Relaxed surfaces of CsTb7Cu12Ni4Bi2Si14 (P4/mmm)

Miller indices refer to the conventional cell with roughly a = 4.0 Å, c = 43.4 Å. A slab's termination, or an adsorbate's site, needn't be the most stable one. Unless it was free, the lattice is the bulk crystal's, which may come from another functional.

A (113) slab (8 Bi, 4 Cs, 48 Cu, 16 Ni, 56 Si and 28 Tb atoms), relaxed in r2SCAN with the first 55 atoms held:
160
Lattice="5.6045 0 0 2.8023 44.2855 0 0 0 27.1465" pbc="T T F"
Si 5.605 17.895 11.65
Si 5.605 32.535 11.626
Si 2.802 5.282 12.065
Si 2.802 20.152 12.086
Si 2.802 35.106 12.123
Tb 5.605 6.404 12.282
Cu 1.401 13.998 12.324
Cu 4.203 13.998 12.324
Tb 5.605 21.345 12.317
Cu 4.203 28.692 12.31
Cu 7.006 28.692 12.31
Tb 5.605 36.286 12.352
Si 2.802 7.584 12.51
Si 2.802 22.537 12.548
Si 2.802 37.408 12.569
Si 5.605 10.154 13.007
Si 5.605 24.794 12.984
Cu 1.401 3.781 13.202
Cu 4.203 3.781 13.202
Tb 2.802 11.301 13.229
Ni 1.401 18.749 13.242
Ni 4.203 18.749 13.242
Tb 2.802 26.011 13.219
Bi 5.605 40.482 13.163
Cu 4.203 33.554 13.25
Cu 7.006 33.554 13.25
Si 5.605 27.14 13.437
Si 5.605 12.463 13.454
Cs 2.802 43.222 13.693
Si 2.802 15.017 13.948
Si 2.802 29.694 13.931
Cu 1.401 8.604 14.135
Cu 4.203 8.604 14.135
Ni 4.203 23.408 14.143
Ni 7.006 23.408 14.143
Bi 2.802 1.676 14.222
Tb 5.605 16.146 14.166
Tb 5.605 30.857 14.156
Cu 4.203 38.377 14.183
Cu 7.006 38.377 14.183
Si 2.802 17.363 14.401
Si 2.802 32.003 14.378
Si 5.605 4.75 14.817
Si 5.605 19.62 14.838
Si 5.605 34.574 14.875
Tb 2.802 5.872 15.034
Cu 1.401 13.466 15.075
Cu 4.203 13.466 15.075
Tb 2.802 20.813 15.068
Cu 4.203 28.16 15.062
Cu 7.006 28.16 15.062
Tb 2.802 35.754 15.103
Si 5.605 7.052 15.262
Si 5.605 22.006 15.299
Si 5.605 36.876 15.32
Cs 0.846 2.285 7.502
Bi 3.648 4.658 7.731
Si 2.801 16.153 8.275
Si 2.801 30.822 8.304
Tb 5.604 17.277 8.734
Ni 4.221 24.429 8.805
Ni 6.989 24.429 8.806
Tb 5.601 31.972 8.756
Cu 1.263 9.694 8.857
Cu 4.29 9.688 8.854
Si 2.801 33.017 8.954
Cu 4.057 39.39 9.033
Cu 7.176 39.392 9.05
Si 5.647 5.701 9.149
Si 2.801 18.325 9.053
Si 5.599 35.534 9.338
Si 5.605 20.709 9.384
Tb 2.773 6.933 9.613
Si 5.569 7.988 9.63
Cu 1.471 14.704 9.565
Cu 4.128 14.702 9.566
Tb 2.802 21.888 9.578
Cu 4.117 29.364 9.596
Cu 7.09 29.365 9.596
Tb 2.807 36.683 9.633
Si 5.62 37.835 9.607
Si 5.604 23.036 9.804
Si 2.787 10.772 10.154
Si 2.802 25.33 10.237
Tb 5.604 26.503 10.445
Cu 4.229 4.317 10.484
Cu 1.32 4.365 10.543
Tb 5.593 11.935 10.546
Ni 1.395 19.308 10.46
Ni 4.208 19.309 10.459
Cu 4.193 34.088 10.485
Cu 7.013 34.093 10.479
Bi 2.815 41.13 10.548
Cs 5.663 43.888 10.481
Si 2.796 13.062 10.58
Si 2.8 27.686 10.574
Si 5.603 15.534 11.15
Si 5.604 30.224 11.143
Cu 1.37 9.109 11.374
Cu 4.186 9.144 11.391
Ni 4.199 23.941 11.423
Ni 7.009 23.94 11.423
Cu 4.255 38.846 11.428
Bi 5.637 2.178 11.503
Tb 2.801 16.716 11.491
Tb 2.802 31.439 11.472
Cu 6.953 38.848 11.454
Si 2.8 24.226 15.748
Si 2.804 9.602 15.76
Bi 2.894 40.029 15.787
Cu 1.441 3.292 15.927
Cu 4.17 3.288 15.925
Tb 5.606 10.706 15.912
Tb 5.602 25.431 15.894
Ni 1.395 18.214 15.96
Ni 4.209 18.215 15.96
Cu 6.991 33.02 16
Cu 4.168 33.066 16.017
Si 2.802 11.921 16.238
Si 2.8 26.607 16.228
Cu 7.081 37.942 16.739
Bi 5.61 0.997 16.8
Si 5.603 14.472 16.811
Si 5.593 29.101 16.807
Tb 2.783 30.225 16.839
Cu 1.391 8.053 16.915
Cu 4.213 8.05 16.919
Tb 2.801 15.655 16.938
Ni 4.204 22.837 16.94
Ni 7.003 22.835 16.942
Cu 4.264 37.859 16.968
Si 5.604 16.827 17.149
Si 5.58 31.39 17.246
Si 2.802 19.111 17.578
Si 2.811 4.289 17.746
Tb 5.61 5.456 17.752
Cu 1.31 12.785 17.777
Cu 4.293 12.784 17.78
Tb 5.604 20.26 17.809
Cu 4.269 27.451 17.809
Cu 6.93 27.453 17.805
Si 2.741 34.256 17.795
Tb 5.549 35.268 17.8
Cs 5.704 41.953 17.802
Si 2.799 6.593 18.041
Si 2.803 21.435 18.006
Si 2.743 36.569 18.167
Cu 1.24 2.741 18.326
Cu 4.382 2.744 18.326
Si 5.603 23.834 18.343
Si 5.605 9.131 18.442
Cu 4.056 32.528 18.5
Cu 7.079 32.519 18.515
Tb 2.8 10.184 18.629
Ni 1.42 17.721 18.583
Ni 4.184 17.721 18.583
Tb 2.8 24.883 18.655
Si 5.604 11.329 19.081
Si 5.602 26.011 19.106
Bi 6.182 37.986 19.265

A (102) slab (6 Bi, 3 Cs, 36 Cu, 12 Ni, 42 Si and 21 Tb atoms), relaxed in r2SCAN with the first 40 atoms held:
120
Lattice="3.963 0 0 0 44.1967 0 0 0 27.6522" pbc="T T F"
Tb 0 11.146 12.089
Si 1.981 22.227 12.095
Cu 1.981 33.355 12.109
Ni 0 23.366 12.302
Si 0 34.644 12.344
Bi 1.981 1.679 12.377
Cu 1.981 13.582 12.533
Cu 0 3.522 12.713
Tb 1.981 25.708 12.729
Si 0 14.87 12.768
Si 0 36.95 12.764
Cu 1.981 38.188 12.99
Tb 1.981 5.884 13.144
Si 0 17.22 13.196
Cu 0 28.127 13.17
Ni 1.981 18.343 13.401
Si 1.981 29.398 13.402
Cu 0 8.355 13.594
Si 1.981 9.642 13.829
Tb 0 20.677 13.826
Si 1.981 31.712 13.824
Cs 0 42.775 13.826
Cu 0 32.999 14.058
Si 1.981 11.955 14.25
Ni 1.981 23.011 14.252
Cu 0 13.227 14.482
Si 0 24.134 14.456
Tb 1.981 35.47 14.509
Cu 1.981 3.166 14.662
Si 0 4.404 14.888
Tb 1.981 15.646 14.923
Si 0 26.484 14.885
Cu 0 37.832 14.939
Cu 1.981 27.772 15.119
Si 0 6.71 15.308
Bi 1.981 39.675 15.275
Ni 0 17.988 15.35
Cu 1.981 7.999 15.543
Si 1.981 19.127 15.558
Tb 0 30.208 15.564
Bi 1.981 3.879 7.419
Si 1.981 23.193 8.143
Si 0 35.356 8.335
Tb 0 12.099 8.363
Cu 1.981 34.187 8.49
Ni 0 23.999 8.616
Si 0 15.521 8.73
Cu 1.981 14.34 8.766
Tb 1.981 26.33 8.903
Si 0 37.591 8.863
Cu 0 4.296 9.017
Cs 0 0.718 9.08
Si 0 17.927 9.191
Tb 1.981 6.619 9.338
Cu 0 28.881 9.405
Si 1.981 30.049 9.355
Cu 1.981 38.662 9.412
Si 1.981 10.326 9.686
Ni 1.981 18.872 9.699
Cu 0 9.152 9.797
Tb 0 21.362 9.834
Si 1.981 32.333 9.892
Cu 0 33.641 10.105
Si 1.981 12.653 10.354
Ni 1.981 23.714 10.379
Cu 0 13.961 10.622
Si 0 24.857 10.636
Tb 1.981 36.125 10.645
Cu 1.981 3.927 10.689
Tb 1.981 16.36 11.003
Si 0 27.196 10.955
Cu 0 38.578 11.034
Si 0 5.18 11.076
Cu 1.981 28.488 11.225
Si 0 7.477 11.392
Ni 0 18.697 11.423
Bi 1.981 40.425 11.459
Cu 1.981 8.77 11.625
Si 1.981 19.853 11.682
Tb 0 30.914 11.673
Tb 0 10.44 15.979
Si 1.981 21.501 15.971
Cu 1.981 32.584 16.027
Bi 1.981 0.929 16.194
Ni 0 22.657 16.229
Si 0 33.877 16.26
Cu 1.981 12.866 16.427
Cu 0 2.776 16.618
Tb 1.981 24.994 16.649
Si 0 36.173 16.576
Si 0 14.158 16.697
Tb 1.981 5.229 17.007
Si 0 16.496 17.016
Cu 0 27.393 17.03
Cu 1.981 37.427 16.963
Ni 1.981 17.639 17.274
Si 1.981 28.701 17.298
Cu 0 7.712 17.547
Si 1.981 9.021 17.761
Tb 0 19.991 17.818
Cu 0 32.202 17.856
Ni 1.981 22.482 17.953
Si 1.981 31.028 17.966
Cu 1.981 2.692 18.24
Cu 0 12.473 18.248
Si 1.981 11.305 18.297
Tb 1.981 34.735 18.315
Si 0 23.427 18.462
Cu 0 37.058 18.635
Cs 0 40.636 18.573
Tb 1.981 15.024 18.749
Si 0 3.763 18.789
Si 0 25.833 18.922
Cu 1.981 27.014 18.886
Ni 0 17.355 19.037
Cu 1.981 7.167 19.162
Si 0 5.998 19.317
Tb 0 29.255 19.289
Si 1.981 18.161 19.509
Bi 1.981 37.475 20.233

A (100) slab (6 Bi, 3 Cs, 36 Cu, 12 Ni, 42 Si and 21 Tb atoms), relaxed in r2SCAN with the first 60 atoms held:
120
Lattice="3.963 0 0 0 43.4802 0 0 0 28.2689" pbc="T T F"
Cs 0 0 12.153
Cu 1.981 4.663 12.153
Si 0 5.921 12.153
Si 0 8.266 12.153
Cu 1.981 9.576 12.153
Tb 0 12.052 12.153
Cu 1.981 14.528 12.153
Si 0 15.837 12.153
Si 0 18.227 12.153
Ni 1.981 19.368 12.153
Tb 0 21.74 12.153
Ni 1.981 24.113 12.153
Si 0 25.254 12.153
Si 0 27.643 12.153
Cu 1.981 28.952 12.153
Tb 0 31.428 12.153
Cu 1.981 33.904 12.153
Si 0 35.214 12.153
Si 0 37.559 12.153
Cu 1.981 38.817 12.153
Bi 1.981 2.791 14.134
Cu 0 4.663 14.134
Tb 1.981 7.064 14.134
Cu 0 9.576 14.134
Si 1.981 10.884 14.134
Si 1.981 13.236 14.134
Cu 0 14.528 14.134
Tb 1.981 16.987 14.134
Ni 0 19.368 14.134
Si 1.981 20.525 14.134
Si 1.981 22.955 14.134
Ni 0 24.113 14.134
Tb 1.981 26.493 14.134
Cu 0 28.952 14.134
Si 1.981 30.244 14.134
Si 1.981 32.596 14.134
Cu 0 33.904 14.134
Tb 1.981 36.416 14.134
Cu 0 38.817 14.134
Bi 1.981 40.69 14.134
Cs 0 0 16.116
Cu 1.981 4.663 16.116
Si 0 5.921 16.116
Si 0 8.266 16.116
Cu 1.981 9.576 16.116
Tb 0 12.052 16.116
Cu 1.981 14.528 16.116
Si 0 15.837 16.116
Si 0 18.227 16.116
Ni 1.981 19.368 16.116
Tb 0 21.74 16.116
Ni 1.981 24.113 16.116
Si 0 25.254 16.116
Si 0 27.643 16.116
Cu 1.981 28.952 16.116
Tb 0 31.428 16.116
Cu 1.981 33.904 16.116
Si 0 35.214 16.116
Si 0 37.559 16.116
Cu 1.981 38.817 16.116
Cs 0 0 8.035
Bi 1.981 3.012 9.76
Bi 1.981 40.469 9.76
Si 1.981 13.244 10.048
Si 1.981 30.236 10.048
Si 1.981 10.862 10.053
Si 1.981 20.462 10.06
Si 1.981 23.019 10.06
Si 1.981 32.619 10.053
Cu 0 4.598 10.331
Tb 1.981 7.103 10.309
Cu 0 9.669 10.314
Cu 0 14.421 10.316
Tb 1.981 17.069 10.267
Tb 1.981 26.412 10.267
Cu 0 29.059 10.316
Cu 0 33.811 10.314
Tb 1.981 36.377 10.309
Cu 0 38.882 10.331
Ni 0 19.468 10.358
Ni 0 24.012 10.358
Bi 1.981 2.85 18.062
Tb 1.981 7.174 18.086
Cu 0 9.603 18.064
Si 1.981 10.916 18.097
Si 1.981 13.267 18.124
Cu 0 14.581 18.128
Tb 1.981 17.011 18.123
Ni 0 19.363 18.113
Si 1.981 20.539 18.06
Si 1.981 22.941 18.06
Ni 0 24.117 18.113
Tb 1.981 26.47 18.123
Cu 0 28.899 18.128
Si 1.981 30.214 18.124
Si 1.981 32.565 18.097
Cu 0 33.877 18.064
Tb 1.981 36.306 18.086
Bi 1.981 40.63 18.062
Cu 0 4.756 18.201
Cu 0 38.724 18.201
Cu 1.981 4.957 19.813
Cu 1.981 38.523 19.813
Ni 1.981 19.276 19.863
Ni 1.981 24.204 19.863
Cu 1.981 9.595 19.966
Tb 0 12.04 19.974
Cu 1.981 14.632 19.976
Tb 0 21.74 19.988
Cu 1.981 28.849 19.976
Tb 0 31.44 19.974
Cu 1.981 33.885 19.966
Si 0 6.135 20.169
Si 0 8.46 20.236
Si 0 15.807 20.247
Si 0 18.25 20.193
Si 0 25.23 20.193
Si 0 27.674 20.247
Si 0 35.02 20.236
Si 0 37.345 20.169

A (115) slab (8 Bi, 4 Cs, 48 Cu, 16 Ni, 56 Si and 28 Tb atoms), relaxed in r2SCAN with the first 77 atoms held:
160
Lattice="5.6045 0 0 2.8023 45.682 0 0 0 29.9884" pbc="T T F"
Tb 5.605 4.145 12.569
Si 5.605 13.355 12.592
Cu 4.203 27.127 12.614
Cu 7.006 27.127 12.614
Si 2.802 23.177 12.813
Si 2.802 5.289 12.937
Tb 2.802 14.449 12.945
Cu 4.203 37.376 12.972
Cu 7.006 37.376 12.972
Cs 2.802 42.244 13.069
Cu 1.401 1.43 13.166
Cu 4.203 1.43 13.166
Tb 5.605 24.357 13.193
Si 5.605 33.517 13.201
Si 5.605 15.629 13.325
Cu 1.401 11.679 13.524
Cu 4.203 11.679 13.524
Si 2.802 25.451 13.546
Tb 2.802 34.661 13.57
Si 5.605 7.781 13.74
Ni 1.401 21.661 13.797
Ni 4.203 21.661 13.797
Si 5.605 35.749 13.92
Bi 5.605 44.9 13.925
Si 2.802 17.817 14.03
Tb 2.802 8.893 14.099
Cu 4.203 31.841 14.133
Cu 7.006 31.841 14.133
Si 5.605 27.927 14.344
Tb 5.605 18.973 14.403
Si 5.605 10.02 14.462
Cu 1.401 6.106 14.673
Cu 4.203 6.106 14.673
Tb 2.802 29.054 14.707
Si 2.802 20.13 14.775
Si 5.605 2.198 14.885
Bi 2.802 38.728 14.88
Ni 1.401 16.285 15.009
Ni 4.203 16.285 15.009
Si 5.605 30.165 15.065
Tb 2.802 3.286 15.236
Si 2.802 12.495 15.259
Cu 4.203 26.267 15.281
Cu 7.006 26.267 15.281
Si 5.605 22.317 15.48
Si 5.605 4.429 15.604
Tb 5.605 13.59 15.612
Cu 4.203 36.516 15.64
Cu 7.006 36.516 15.64
Cs 5.605 41.385 15.736
Cu 1.401 0.571 15.833
Cu 4.203 0.571 15.833
Tb 2.802 23.497 15.861
Si 2.802 32.658 15.868
Si 2.802 14.77 15.992
Cu 1.401 10.82 16.192
Cu 4.203 10.82 16.192
Si 5.605 24.592 16.213
Tb 5.605 33.801 16.237
Si 2.802 6.922 16.408
Ni 1.401 20.802 16.464
Ni 4.203 20.802 16.464
Si 2.802 34.889 16.587
Bi 2.802 44.041 16.592
Si 5.605 16.958 16.697
Tb 5.605 8.033 16.766
Cu 4.203 30.981 16.8
Cu 7.006 30.981 16.8
Si 2.802 27.067 17.011
Si 2.802 9.16 17.129
Tb 2.802 18.114 17.07
Cu 1.401 5.247 17.34
Cu 4.203 5.247 17.34
Si 5.605 19.27 17.443
Tb 5.605 28.194 17.374
Bi 5.605 37.869 17.548
Si 2.802 1.339 17.553
Si 5.604 9.379 8.258
Cu 1.314 13.371 8.429
Cu 4.29 13.371 8.429
Tb 2.802 10.498 8.81
Si 5.604 11.596 8.948
Cs 5.605 44.104 9.207
Si 5.605 3.921 9.347
Cu 1.318 7.906 9.476
Cu 4.287 7.906 9.476
Bi 2.802 40.325 9.451
Si 2.802 14.405 9.796
Tb 2.802 5.037 9.965
Si 5.604 6.097 10.172
Tb 5.604 15.423 10.351
Si 2.802 34.382 10.453
Cu 1.275 2.394 10.581
Cu 4.329 2.394 10.581
Si 2.802 16.54 10.718
Cu 4.253 38.36 10.718
Cu 6.955 38.36 10.718
Cu 1.393 12.552 10.828
Cu 4.211 12.552 10.828
Tb 5.605 35.482 10.968
Si 2.802 8.627 11.08
Si 2.802 36.612 11.134
Bi 5.604 40.603 11.056
Bi 5.605 0.112 11.278
Tb 5.605 9.814 11.478
Si 5.604 18.717 11.466
Si 2.802 28.728 11.623
Cu 4.108 32.797 11.58
Cu 7.101 32.797 11.58
Si 2.802 10.893 11.763
Tb 2.802 19.837 11.798
Cu 1.376 6.945 11.985
Cu 4.229 6.945 11.984
Tb 5.605 29.894 12.104
Si 2.802 3.055 12.195
Si 5.604 20.906 12.192
Ni 1.394 17.166 12.323
Ni 4.21 17.166 12.323
Si 2.802 30.964 12.294
Ni 1.402 15.441 17.64
Ni 4.203 15.441 17.64
Si 2.802 29.312 17.749
Tb 5.605 2.444 17.844
Si 5.604 11.603 17.937
Cu 4.235 25.424 17.979
Cu 6.974 25.424 17.98
Si 2.802 21.474 18.142
Cu 4.335 35.559 18.202
Cu 6.874 35.559 18.202
Si 2.802 3.585 18.275
Tb 2.802 12.723 18.277
Cu 4.355 45.241 18.289
Cu 6.862 45.247 18.292
Tb 5.605 22.572 18.471
Si 5.605 13.866 18.6
Si 5.604 31.823 18.616
Tb 2.802 32.915 18.842
Si 2.802 23.756 18.914
Ni 1.414 19.944 19.084
Ni 4.191 19.944 19.084
Bi 5.613 43.124 19.113
Si 2.802 16.11 19.343
Cs 2.805 40.219 19.285
Cu 4.296 30.02 19.364
Cu 6.913 30.02 19.364
Si 5.604 34.015 19.427
Tb 5.605 17.228 19.772
Si 5.604 26.255 19.815
Tb 2.802 27.331 19.975
Ni 1.421 14.588 20.138
Ni 4.184 14.587 20.138
Si 2.802 18.407 20.096
Cu 4.319 24.42 20.517
Cu 6.89 24.42 20.517
Si 5.604 28.468 20.528
Si 5.605 20.642 20.775
Tb 2.802 21.721 21.165
Ni 1.358 19.112 21.608
Ni 4.246 19.112 21.608
Si 5.605 22.838 21.661
